Relaxed structures: amorphous SiO2/HfO2 with an oxide layer of 75% Ti and 25% Zr

Each slab has the added oxide between SiO2 below and HfO2 above. Learned potentials melted, quenched and relaxed it. DFT then relaxed only its middle, for up to 12 steps.

A slab (Hf24O112Si24Ti6Zr2), relaxed in r2SCAN:
168
Lattice="10.5 0 0 0 10.5 0 0 0 29" pbc="T T F"
O 1.002 2.716 5.312
O 2.278 7.878 5.334
O 2.104 0.169 5.375
O 9.487 4.816 5.429
O 1.642 5.239 5.441
O 3.65 2.209 5.577
O 10.461 9.365 5.637
Si 2.14 1.703 5.927
Si 0.465 4.179 5.854
Si 1.547 9.244 5.916
O 4.192 6.049 6.019
Si 2.596 6.413 6.039
O 9.032 7.354 6.02
O 7.857 9.764 5.983
O 6.905 5.936 6.077
O 5.622 3.816 6.176
O 6.033 1.217 6.349
Si 8.516 5.862 6.29
Si 9.152 8.893 6.448
Si 4.952 2.414 6.525
Si 5.515 5.344 6.692
Si 6.982 0.121 7.051
O 0.287 3.91 7.444
O 1.738 9.137 7.519
O 2.01 1.713 7.563
O 2.138 6.531 7.594
O 8.753 5.523 7.854
O 6.092 9.52 7.881
O 8.085 0.843 8.035
O 4.447 2.524 8.075
O 9.304 9.105 8.084
O 5.449 5.414 8.328
O 3.814 0.083 8.443
Si 2.284 7.912 8.416
Si 9.769 4.477 8.545
Si 3.244 1.565 8.605
O 3.886 8.082 8.665
Si 4.805 9.402 8.852
Si 8.823 10.327 9.072
O 8.966 3.293 9.238
O 0.232 5.267 9.566
O 1.438 7.702 9.775
O 10.08 0.411 9.899
O 2.745 1.964 10.046
Si 5.651 5.117 9.95
O 7.691 10.128 10.207
O 6.632 3.824 10.269
O 5.216 9.438 10.397
Si 0.842 6.398 10.521
Si 8.136 3.332 10.617
O 4.263 4.861 10.739
O 6.34 6.394 10.721
O 8.441 1.92 11.336
Si 6.512 9.869 11.281
Si 9.862 1.085 11.374
O 10.057 6.862 11.428
O 1.941 5.742 11.486
Si 2.241 1.94 11.571
O 0.607 2.121 11.608
O 8.897 4.382 11.589
Si 3.206 4.844 11.994
O 7.129 8.588 12.024
O 2.743 3.306 12.246
Si 6.642 7.078 12.171
O 2.841 0.611 12.263
Si 9.229 5.773 12.286
O 5.909 0.398 12.38
O 9.965 0.015 12.567
O 7.884 6.341 12.905
O 5.452 7.084 13.232
Ti 4.291 0.255 13.381
O 3.625 5.329 13.448
O 10.217 5.421 13.544
O 9.102 1.91 14.159
Zr 10.475 3.4 14.31
O 9.919 8.637 14.317
Ti 10.255 0.254 14.381
O 4.376 9.162 14.353
O 1.059 1.685 14.455
Ti 0.108 7.006 14.609
Si 5.377 7.903 14.642
O 3.978 1.358 14.657
O 6.876 8.359 15.099
O 1.688 4.031 15.226
O 1.843 7.102 15.171
Zr 3.279 5.343 15.46
O 1.387 10.058 15.49
O 8.838 10.483 15.643
O 4.727 6.945 15.773
Ti 8.527 8.652 15.798
Hf 2.527 2.168 15.932
Ti 8.231 2.123 15.971
O 9.577 3.567 16.003
O 9.591 6.819 15.99
O 6.757 2.958 16.073
O 4.006 3.602 16.135
Ti 2.095 8.665 16.286
O 3.593 1.398 17.545
O 1.176 2.195 17.512
O 3.208 5.797 17.458
O 3.43 8.912 17.529
O 0.942 8.314 17.621
O 8.616 8.431 17.572
O 8.811 1.856 17.691
Hf 5.132 3.23 17.851
O 5.874 5.17 17.886
O 8.755 5.165 17.93
O 5.959 8.695 17.913
O 6.132 1.439 17.979
O 0.752 5.201 17.961
Hf 4.835 6.948 18.103
Hf 10.04 3.503 18.177
Hf 9.944 6.816 18.218
Hf 4.854 10.382 18.297
O 3.43 3.522 19.066
Hf 2.162 1.667 19.283
Hf 2.264 5.242 19.282
Hf 7.64 1.562 19.422
Hf 7.379 5.135 19.392
Hf 7.5 8.721 19.393
Hf 2.09 8.773 19.41
O 3.397 7.066 19.547
O 8.582 10.347 19.545
O 6.13 3.389 19.733
O 8.674 3.381 19.695
O 8.6 6.969 19.683
O 3.43 10.418 19.66
O 0.968 10.479 19.742
O 0.921 3.365 19.81
O 6.077 6.878 19.787
O 0.83 7.003 19.813
O 6.088 10.356 19.896
O 2.009 1.678 21.484
O 7.256 1.674 21.472
O 2.012 5.176 21.49
O 7.259 5.181 21.474
O 2.009 8.671 21.483
O 7.257 8.673 21.478
O 4.729 1.667 21.672
O 9.984 1.677 21.673
O 4.734 5.17 21.681
O 9.985 5.173 21.678
O 4.732 8.667 21.678
O 9.984 8.675 21.672
Hf 0.602 3.425 21.972
Hf 5.845 3.419 21.956
Hf 0.603 6.924 21.969
Hf 5.851 6.92 21.966
Hf 0.6 10.424 21.963
Hf 5.846 10.419 21.961
Hf 3.265 1.666 23.069
Hf 8.512 1.674 23.057
Hf 3.268 5.167 23.074
Hf 8.512 5.173 23.061
Hf 3.265 8.666 23.069
Hf 8.515 8.674 23.06
O 1.973 3.419 23.447
O 7.22 3.426 23.423
O 1.973 6.926 23.446
O 7.222 6.925 23.44
O 1.973 10.423 23.435
O 7.221 10.43 23.43
O 4.416 3.413 23.491
O 9.66 3.422 23.493
O 4.416 6.916 23.496
O 9.662 6.926 23.487
O 4.416 10.416 23.494
O 9.662 10.424 23.486

A slab (Hf24O112Si24Ti6Zr2), relaxed in r2SCAN:
168
Lattice="10.5 0 0 0 10.5 0 0 0 29" pbc="T T F"
O 3.56 4.599 5.228
O 1.228 3.155 5.431
O 6.222 5.467 5.483
O 5.62 2.829 5.555
O 1.014 5.761 5.581
O 0.452 0.403 5.826
O 6.392 0.08 5.939
Si 5.069 4.354 5.875
Si 2.032 4.522 5.88
O 8.871 6.285 5.896
O 6.923 8.059 6.004
O 0.21 8.219 6.086
Si 7.275 6.494 6.238
Si 0.953 1.858 6.392
Si 10.4 6.647 6.383
Si 6.131 1.59 6.507
Si 7.186 9.444 6.818
Si 10.399 9.663 6.759
O 8.786 9.761 6.929
O 2.431 1.623 7.002
O 7.603 1.926 7.066
O 10.278 2.245 7.446
O 4.848 4.446 7.482
O 2.263 4.556 7.492
O 5.017 1.381 7.66
O 8.531 4.134 7.822
O 7.056 6.276 7.829
Si 8.781 2.547 7.954
O 0.083 6.417 7.993
Si 3.51 1.493 8.194
O 0.661 9.747 8.204
O 6.623 9.384 8.354
Si 3.548 4.322 8.451
Si 7.683 5.137 8.76
O 3.064 0.186 9.003
O 3.448 2.837 9.098
O 8.72 2.242 9.515
Si 10.365 5.833 9.472
Si 1.605 10.171 9.455
O 0.582 4.397 9.779
O 6.566 4.604 9.834
O 8.79 5.794 9.754
Si 6.953 9.839 9.845
O 3.109 5.077 9.879
O 6.508 0.879 10.24
O 8.551 10.176 10.17
O 1.132 0.873 10.422
O 0.538 6.876 10.473
O 1.916 8.969 10.453
Si 8.103 1.231 10.587
Si 1.877 4.373 10.775
O 6.386 8.743 10.877
O 2.225 2.908 11.447
Si 6.191 4.568 11.438
Si 1.402 7.818 11.42
O 4.998 3.462 11.546
Si 1.894 1.317 11.803
O 8.353 1.823 12.045
O 5.61 5.971 12.057
O 1.413 5.098 12.153
O 2.714 7.27 12.181
O 8.246 7.563 12.325
O 3.437 1.032 12.402
O 7.525 4.324 12.366
Si 7.058 8.649 12.35
O 0.339 8.298 12.594
O 7.637 10.026 12.875
O 0.947 0.783 12.958
Ti 3.942 2.908 12.958
Si 9.52 7.57 13.335
O 5.869 8.216 13.395
Si 5.647 6.564 13.576
Ti 7.789 1.17 13.673
O 9.674 5.992 13.706
Si 2.822 7.341 13.82
Ti 0.925 4.889 13.9
O 2.437 3.646 13.98
O 10.008 3.598 13.957
O 5.11 3.681 14.025
Ti 8.208 4.642 14.021
O 2.788 8.948 14.07
O 6.042 0.962 14.334
O 4.192 6.574 14.28
Zr 4.286 10.332 14.302
O 6.859 5.9 14.434
Hf 0.249 10.074 14.407
O 1.625 6.519 14.533
O 9.403 8.584 14.553
O 7.64 2.875 14.742
O 9.229 0.909 14.792
O 3.725 1.689 14.945
O 0.946 1.739 15.614
Zr 5.671 2.726 15.708
Ti 9.733 2.76 15.657
Ti 2.403 2.901 15.738
O 1.006 4.26 16.019
O 8.829 4.448 16.11
O 0.973 9.689 16.122
O 4.47 9.752 16.097
O 3.909 3.864 16.439
O 6.346 3.917 17.262
O 5.724 1.425 17.381
O 9.7 1.88 17.391
O 2.714 1.637 17.511
O 2.838 6.677 17.506
O 9.62 6.779 17.526
Hf 0.864 0.419 17.621
Hf 0.885 5.642 17.646
O 6.186 6.381 17.692
Hf 8.045 5.246 17.824
Hf 4.222 0.076 17.873
Hf 4.419 5.238 17.884
O 2.411 9.731 18.442
O 2.271 4.432 18.546
O 10.063 4.448 18.544
O 7.726 8.922 18.729
O 10.322 9.749 18.77
O 4.721 8.979 18.938
Hf 6.242 2.54 19.054
Hf 2.825 7.881 19.13
Hf 9.478 8.057 19.108
Hf 9.486 2.642 19.242
Hf 6.292 7.749 19.184
Hf 2.815 2.716 19.263
O 4.622 3.816 19.285
O 7.792 3.858 19.261
O 0.981 6.927 19.474
O 4.42 1.301 19.646
O 0.935 1.745 19.567
O 7.882 1.4 19.669
O 4.375 6.531 19.651
O 7.974 6.511 19.671
O 2.674 2.55 21.305
O 6.177 2.553 21.302
O 9.668 2.556 21.306
O 2.69 7.799 21.298
O 6.183 7.802 21.298
O 9.676 7.804 21.304
O 2.679 0.024 21.494
O 6.183 0.027 21.493
O 9.681 0.026 21.496
O 2.682 5.272 21.497
O 6.182 5.274 21.5
O 9.682 5.277 21.507
Hf 0.93 1.139 21.787
Hf 4.431 1.141 21.782
Hf 7.93 1.145 21.785
Hf 0.935 6.387 21.787
Hf 4.434 6.39 21.784
Hf 7.931 6.393 21.79
Hf 2.68 3.803 22.89
Hf 6.179 3.804 22.89
Hf 9.678 3.804 22.894
Hf 2.684 9.052 22.883
Hf 6.183 9.055 22.882
Hf 9.682 9.056 22.887
O 0.924 2.507 23.26
O 4.429 2.51 23.257
O 7.923 2.511 23.262
O 0.934 4.949 23.32
O 4.428 4.953 23.315
O 7.929 4.954 23.319
O 0.939 7.758 23.254
O 4.438 7.76 23.255
O 7.928 7.762 23.262
O 0.932 10.199 23.313
O 4.431 10.203 23.307
O 7.934 10.205 23.31

A slab (Hf24O112Si24Ti6Zr2), relaxed in r2SCAN:
168
Lattice="10.5 0 0 0 10.5 0 0 0 29" pbc="T T F"
O 8.038 7.598 5.3
O 9.515 9.741 5.323
O 1.297 8.131 5.385
O 1.598 0.231 5.55
O 1.614 5.299 5.503
O 8.597 4.931 5.685
O 2.584 2.646 5.799
O 6.602 9.758 5.779
Si 8.099 9.102 5.93
Si 0.568 9.525 5.883
Si 1.216 6.733 6.226
O 4.185 0.449 6.261
O 0.085 3.268 6.297
Si 1.607 3.85 6.307
Si 8.619 6.443 6.264
Si 2.69 1.112 6.382
O 10.165 6.702 6.665
Si 9.147 3.828 6.761
O 7.977 2.748 6.927
Si 5.559 10.349 6.919
O 8.351 9.051 7.542
O 0.426 9.484 7.509
O 7.773 6.522 7.637
O 2.138 6.81 7.561
O 6.371 1.012 7.666
O 2.039 4.202 7.826
O 2.243 1.185 7.952
O 9.152 0.88 8.127
Si 7.746 1.691 8.122
O 5.19 9.317 8.15
O 9.245 4.48 8.269
Si 9.56 9.828 8.297
Si 2.451 5.575 8.574
O 4.409 2.975 8.65
Si 8.066 5.465 8.817
O 4.051 5.562 8.819
O 6.657 4.666 8.896
Si 3.093 2.086 9.061
Si 5.08 4.396 9.269
O 7.647 2.252 9.649
Si 5.284 9.066 9.821
O 9.709 9.425 9.824
O 1.639 5.498 9.929
O 8.47 6.228 10.139
O 6.392 7.894 10.108
O 2.786 1.848 10.527
O 5.713 10.479 10.565
O 3.949 8.616 10.658
O 4.867 4.503 10.848
O 0.375 7.395 10.994
Si 7.487 7.156 11.06
Si 9.909 8.64 11.218
Si 1.372 6.206 11.351
O 9.864 1.399 11.615
Zr 8.119 2.216 11.581
O 8.429 8.265 11.74
O 5.575 2.38 11.82
Si 5.586 0.746 12.005
O 2.777 6.681 11.981
Si 4.616 3.675 12.198
O 7.062 6.091 12.175
Si 3.677 8.027 12.205
O 0.744 5.131 12.381
O 0.07 9.5 12.371
O 3.069 3.434 12.611
O 7.136 0.721 12.654
Si 0.023 0.532 12.822
O 8.62 3.557 12.938
O 5.097 7.587 12.861
O 4.464 0.354 13.011
O 1.55 0.907 13.156
O 2.859 8.937 13.259
O 5.19 4.549 13.409
Ti 1.721 4.145 13.558
Ti 6.04 6.151 13.663
Ti 2.924 0.152 14.071
O 9.466 0.634 14.102
Si 8.729 4.107 14.441
O 0.875 2.944 14.625
Ti 7.266 0.7 14.756
O 9.663 5.405 14.754
O 7.254 4.734 14.881
O 7.11 7.27 14.962
O 6.266 9.814 14.958
O 2.601 4.753 15.112
O 4.707 6.525 15.121
O 3.404 1.663 15.184
O 6.311 2.108 15.199
O 8.838 2.961 15.625
O 1.448 10.427 15.6
Ti 8.55 6.461 15.839
Hf 5.372 8.307 15.904
Zr 10.105 1.069 16.01
O 3.712 9.498 16.011
Hf 2.273 2.877 16.116
Ti 3.803 5.613 16.366
O 8.138 0.604 16.526
Hf 6.932 3.482 16.544
O 9.612 7.596 16.703
Si 2.368 9.884 16.856
O 5.215 4.519 17.02
O 0.745 2.205 17.221
O 8.011 5.297 17.217
O 3.847 7.054 17.397
O 6.383 8.237 17.532
O 10.404 10.268 17.535
O 2.784 4.229 17.639
O 1.805 8.544 17.656
O 2.702 0.606 17.972
O 5.834 1.149 17.966
Hf 10.298 8.297 18.479
Hf 7.69 0.555 18.552
O 10.313 4.552 18.641
O 6.994 3.535 18.679
Hf 0.559 1.044 19.03
O 8.598 9.31 18.953
O 9.176 1.699 19.06
Hf 5.073 4.483 19.113
Hf 8.512 4.91 19.159
Hf 2.923 7.691 19.246
Hf 4.452 0.715 19.256
Hf 1.686 4.604 19.266
O 8.862 6.878 19.267
Hf 7.115 7.986 19.318
O 3.897 9.311 19.514
O 3.592 5.772 19.594
O 1.109 6.653 19.591
O 4.515 2.734 19.773
O 6.359 6.061 19.75
O 0.81 9.669 19.83
O 6.317 9.918 19.815
O 1.299 2.736 19.865
O 2.385 0.993 21.426
O 7.635 0.993 21.43
O 2.382 4.493 21.428
O 7.634 4.492 21.432
O 2.385 7.993 21.424
O 7.636 7.992 21.43
O 5.107 0.993 21.622
O 10.356 0.993 21.618
O 5.105 4.491 21.622
O 10.355 4.494 21.622
O 5.109 7.992 21.621
O 10.356 7.993 21.621
Hf 0.971 2.744 21.909
Hf 6.222 2.743 21.914
Hf 0.97 6.244 21.908
Hf 6.221 6.241 21.912
Hf 0.972 9.743 21.907
Hf 6.223 9.742 21.912
Hf 3.635 0.991 23.012
Hf 8.887 0.991 23.013
Hf 3.634 4.49 23.012
Hf 8.885 4.492 23.016
Hf 3.635 7.991 23.009
Hf 8.886 7.992 23.014
O 2.339 2.744 23.384
O 4.782 2.742 23.439
O 7.591 2.745 23.389
O 10.033 2.741 23.436
O 2.338 6.247 23.383
O 4.78 6.24 23.434
O 7.589 6.244 23.388
O 10.032 6.243 23.437
O 2.34 9.746 23.381
O 4.782 9.741 23.434
O 7.59 9.745 23.387
O 10.033 9.743 23.434

A slab (Hf24O112Si24Ti6Zr2), relaxed in r2SCAN:
168
Lattice="10.5 0 0 0 10.5 0 0 0 29" pbc="T T F"
O 3.55 8.438 5.228
O 6.117 7.909 5.29
O 0.806 8.001 5.423
O 8.722 7.001 5.461
O 2.307 5.9 5.67
O 5.354 0.035 5.888
O 6.654 5.325 5.931
Si 2.321 7.546 5.851
Si 4.986 8.916 5.915
Si 7.18 6.887 6.021
O 6.625 2.439 6.292
Si 10.06 7.42 6.327
Si 6.469 0.862 6.812
O 7.717 10.283 6.756
O 0.992 3.598 6.864
Si 6.401 3.985 6.873
Si 1.484 5.181 6.918
O 0.138 6.085 7.088
O 4.889 4.062 7.443
O 9.618 8.591 7.379
O 7.299 7.582 7.506
O 2.421 7.739 7.465
O 4.834 8.659 7.521
Si 8.091 9.01 7.744
O 7.447 4.266 8.073
O 2.571 5.163 8.144
Si 1.266 2.675 8.198
O 0.709 1.144 8.311
Si 3.432 8.661 8.316
O 2.777 10.134 8.308
O 6.251 1.048 8.437
O 2.889 2.609 8.389
Si 3.678 4.028 8.51
O 8.033 9.665 9.214
Si 1.508 0.041 9.256
O 5.843 6.427 9.279
O 0.609 3.576 9.426
Si 7.054 5.292 9.354
O 0.826 9.1 9.645
Si 6.689 10.491 9.643
O 8.366 6.138 9.732
O 3.688 7.853 9.698
O 0.891 6.287 9.797
O 5.666 9.277 9.853
O 4.211 4.064 10.016
Si 5.258 7.723 10.106
Si 0.724 4.795 10.485
Si 0.777 7.736 10.533
O 6.646 4.402 10.646
O 1.889 0.765 10.661
O 6.888 0.74 11.031
Si 8.973 6.258 11.234
Si 5.194 4.062 11.299
O 9.814 7.654 11.258
O 9.893 4.94 11.428
O 1.924 4.55 11.526
O 5.574 7.519 11.668
O 1.933 7.733 11.682
O 5.457 2.651 12.054
Si 1.544 0.925 12.251
Si 6.697 1.661 12.333
O 0.244 1.907 12.403
O 4.524 5.022 12.421
O 7.831 6.306 12.372
O 8.12 2.38 12.582
Si 6.762 7.485 12.749
O 7.681 8.831 12.822
O 1.1 9.989 12.862
Ti 2.767 5.074 13.022
O 2.8 1.429 13.119
Si 9.457 1.929 13.379
Ti 1.865 8.389 13.358
O 6.353 0.847 13.699
O 1.956 6.44 14.05
O 0.02 7.975 13.987
O 3.555 8.706 13.962
Ti 9.071 9.178 13.963
O 9.237 0.483 14.081
O 2.467 3.785 14.142
O 6.168 7.166 14.209
O 9.652 3.004 14.578
Ti 3.093 2.169 14.803
Si 5.929 0.699 15.24
O 4.304 0.59 15.305
O 9.316 6.062 15.335
Ti 0.632 6.792 15.4
O 8.41 8.549 15.478
O 4.503 3.249 15.631
Hf 7.403 6.795 15.727
O 7.298 4.757 15.845
Zr 4.258 8.914 15.76
O 1.737 8.25 15.936
O 6.191 9.754 15.946
O 1.851 1.646 15.986
Hf 9.412 4.149 16.038
O 0.911 5.003 16.041
O 6.66 1.787 16.214
Hf 5.91 3.714 16.8
O 5.598 7.556 16.814
O 3.396 9.608 17.529
O 0.122 3.317 17.628
O 0.253 6.88 17.591
O 8.145 3.159 17.672
O 7.989 7.053 17.748
O 2.851 6.696 17.82
O 8.355 10.415 17.814
Hf 1.457 1.744 17.924
O 2.702 3.417 17.934
O 0.744 10.324 17.942
Hf 1.504 5.109 17.97
Hf 1.575 8.463 17.984
Hf 6.886 8.796 17.995
Ti 7.229 1.416 18.129
O 5.097 4.988 18.39
O 5.652 2.539 18.526
O 5.941 0.094 18.558
Hf 4.251 6.658 19.202
Hf 9.349 3.41 19.347
Hf 9.326 6.811 19.262
Zr 4.176 10.065 19.327
Hf 4.069 3.376 19.353
O 0.127 5.1 19.431
O 5.412 8.309 19.366
Hf 9.687 10.276 19.361
O 0.092 1.663 19.536
O 0.118 8.466 19.523
O 3.057 1.44 19.57
O 8.052 1.617 19.797
O 8.154 5.069 19.833
O 2.845 8.492 19.775
O 8.106 8.633 19.764
O 2.938 5.093 19.852
O 4.031 3.3 21.447
O 9.28 3.298 21.445
O 4.032 6.789 21.445
O 9.28 6.795 21.445
O 4.034 10.29 21.441
O 9.286 10.292 21.445
O 1.501 3.293 21.636
O 6.752 3.295 21.639
O 1.502 6.792 21.636
O 6.753 6.793 21.642
O 1.506 10.293 21.644
O 6.757 10.291 21.634
Hf 2.618 1.544 21.926
Hf 7.87 1.545 21.922
Hf 2.621 5.044 21.928
Hf 7.87 5.044 21.928
Hf 2.621 8.542 21.923
Hf 7.873 8.542 21.927
Hf 0.032 3.293 23.03
Hf 5.283 3.293 23.032
Hf 0.034 6.792 23.031
Hf 5.283 6.791 23.033
Hf 0.033 10.292 23.032
Hf 5.286 10.29 23.025
O 3.986 1.545 23.397
O 6.428 1.54 23.447
O 9.234 1.547 23.398
O 3.988 5.05 23.406
O 9.238 5.05 23.403
O 3.99 8.543 23.396
O 9.24 8.545 23.402
O 1.177 1.544 23.455
O 1.181 5.04 23.453
O 6.432 5.04 23.457
O 1.183 8.54 23.453
O 6.433 8.544 23.454

A slab (Hf24O112Si24Ti6Zr2), relaxed in r2SCAN:
168
Lattice="10.5 0 0 0 10.5 0 0 0 29" pbc="T T F"
O 10.174 3.996 5.317
O 0.719 6.55 5.385
O 10.313 9.225 5.478
O 7.575 3.194 5.619
O 9.475 1.37 5.709
O 2.319 4.42 5.696
O 6.128 1.006 5.795
Si 0.816 5 5.949
Si 9.132 2.937 6.026
O 4.923 3.544 5.97
Si 0.765 8.012 6.089
O 2.261 8.677 6.149
O 4.152 6.164 6.238
Si 6.217 2.586 6.296
Si 10.264 0.127 6.362
O 5.412 8.695 6.372
O 3.888 0.28 6.549
Si 3.755 4.588 6.468
O 1.303 0.606 6.578
Si 5.433 10.312 6.69
Si 2.505 10.096 6.951
Si 4.936 7.294 7.114
O 0.504 5.069 7.548
O 9.269 3.171 7.63
O 6.242 6.45 7.562
O 0.287 7.834 7.633
O 9.679 10.195 7.825
O 6.409 2.52 7.922
O 3.454 4.271 8.032
O 8.171 8.088 7.983
O 6.099 10.469 8.172
Si 9.75 4.507 8.415
O 4.032 7.667 8.419
Si 9.619 8.668 8.383
O 8.523 5.543 8.541
O 2.544 9.824 8.543
Si 7.463 6.754 8.554
Si 6.594 1.3 8.983
O 1.41 3.062 9.321
Si 2.936 3.572 9.326
O 8.112 1.025 9.548
O 3.663 2.158 9.531
Si 3.484 8.788 9.484
O 9.838 8.596 9.943
O 9.982 4.349 10.045
O 6.737 6.968 9.975
O 4.958 9.037 10.191
O 5.834 1.554 10.415
Si 0.461 3.193 10.618
O 3.132 4.617 10.563
Si 4.304 1.67 10.922
O 10.201 1.831 10.856
Si 6.116 8.149 10.893
O 2.609 8.591 10.866
Si 8.849 0.985 11.012
O 7.355 9.188 11.055
Si 8.908 8.732 11.262
O 3.636 0.362 11.494
O 7.012 4.68 11.603
O 8.893 7.268 11.84
O 9.471 10.163 11.828
O 1.327 3.525 12.014
O 7.79 1.496 12.075
O 4.07 2.803 12.08
Si 2.974 4.034 12.078
Si 2.937 9.567 12.177
O 5.679 7.465 12.298
Ti 7.188 3.12 12.519
Ti 8.392 5.626 12.452
O 8.938 3.771 12.775
O 1.637 10.102 12.948
O 3.141 4.961 13.323
O 3.922 8.971 13.302
O 10.195 5.733 13.496
O 10.314 1.802 13.806
Si 5.114 7.96 13.766
Ti 0.003 3.546 13.919
O 7.494 5.956 13.931
O 10.04 8.538 13.867
Ti 0.137 10.355 13.926
O 6.664 2.794 14.179
Si 0.115 7.082 14.351
O 6.347 8.75 14.512
O 1.682 7.006 14.681
O 4.523 6.906 14.857
O 1.286 3.99 15.224
Zr 2.987 5.566 15.249
O 8.035 0.205 15.377
O 9.281 3.737 15.455
O 0.399 0.003 15.624
Zr 7.761 2.232 15.739
Hf 8.081 5.561 15.749
O 9.775 6.898 15.766
Ti 7.612 9.027 15.813
O 4.153 3.843 15.857
O 6.825 4.18 16.466
O 7.018 7.012 16.526
Hf 0.375 3.861 17.091
O 1.555 5.684 17.138
O 6.428 1.847 17.241
Ti 5.086 3.63 17.287
O 9.044 8.966 17.336
O 6.503 9.327 17.295
O 1.169 2.022 17.35
O 9.092 1.999 17.428
O 4.297 5.673 17.465
O 4.021 9.074 17.541
Hf 0.076 0.283 17.643
O 3.993 1.949 17.613
O 9.303 5.343 17.62
O 1.103 8.939 17.57
Hf 5.289 7.421 17.664
Hf 0.028 7.251 17.774
Hf 5.155 0.319 17.977
O 1.426 3.913 18.925
Hf 2.516 2.135 18.983
Hf 7.822 2.123 19.035
O 6.634 3.843 18.987
Hf 2.76 5.532 18.954
Hf 2.554 8.983 19.024
Hf 7.883 9.067 19.027
O 1.49 0.309 19.144
Hf 7.901 5.371 19.116
O 6.7 7.239 19.084
O 1.478 7.155 19.249
O 6.679 0.317 19.321
O 9.247 0.198 19.381
O 3.929 3.804 19.383
O 4.013 7.312 19.433
O 9.248 7.328 19.418
O 3.946 0.228 19.541
O 9.112 3.715 19.564
O 2.829 2.026 21.123
O 8.079 2.028 21.128
O 2.82 5.512 21.126
O 8.07 5.512 21.128
O 2.827 9.015 21.125
O 8.079 9.015 21.126
O 0.103 2.017 21.318
O 5.354 2.021 21.321
O 0.096 5.514 21.323
O 5.346 5.52 21.327
O 0.103 9.012 21.315
O 5.349 9.017 21.322
Hf 4.238 0.27 21.61
Hf 9.489 0.264 21.608
Hf 4.233 3.768 21.613
Hf 9.479 3.764 21.614
Hf 4.233 7.267 21.613
Hf 9.484 7.263 21.611
Hf 1.57 2.017 22.706
Hf 6.821 2.02 22.71
Hf 1.565 5.512 22.71
Hf 6.816 5.517 22.714
Hf 1.569 9.012 22.706
Hf 6.819 9.017 22.708
O 0.422 0.263 23.133
O 2.861 0.269 23.074
O 5.672 0.268 23.136
O 8.112 0.269 23.075
O 0.415 3.764 23.14
O 2.857 3.766 23.084
O 5.665 3.768 23.142
O 8.107 3.768 23.089
O 0.418 7.265 23.138
O 2.857 7.265 23.081
O 5.668 7.272 23.143
O 8.109 7.265 23.079
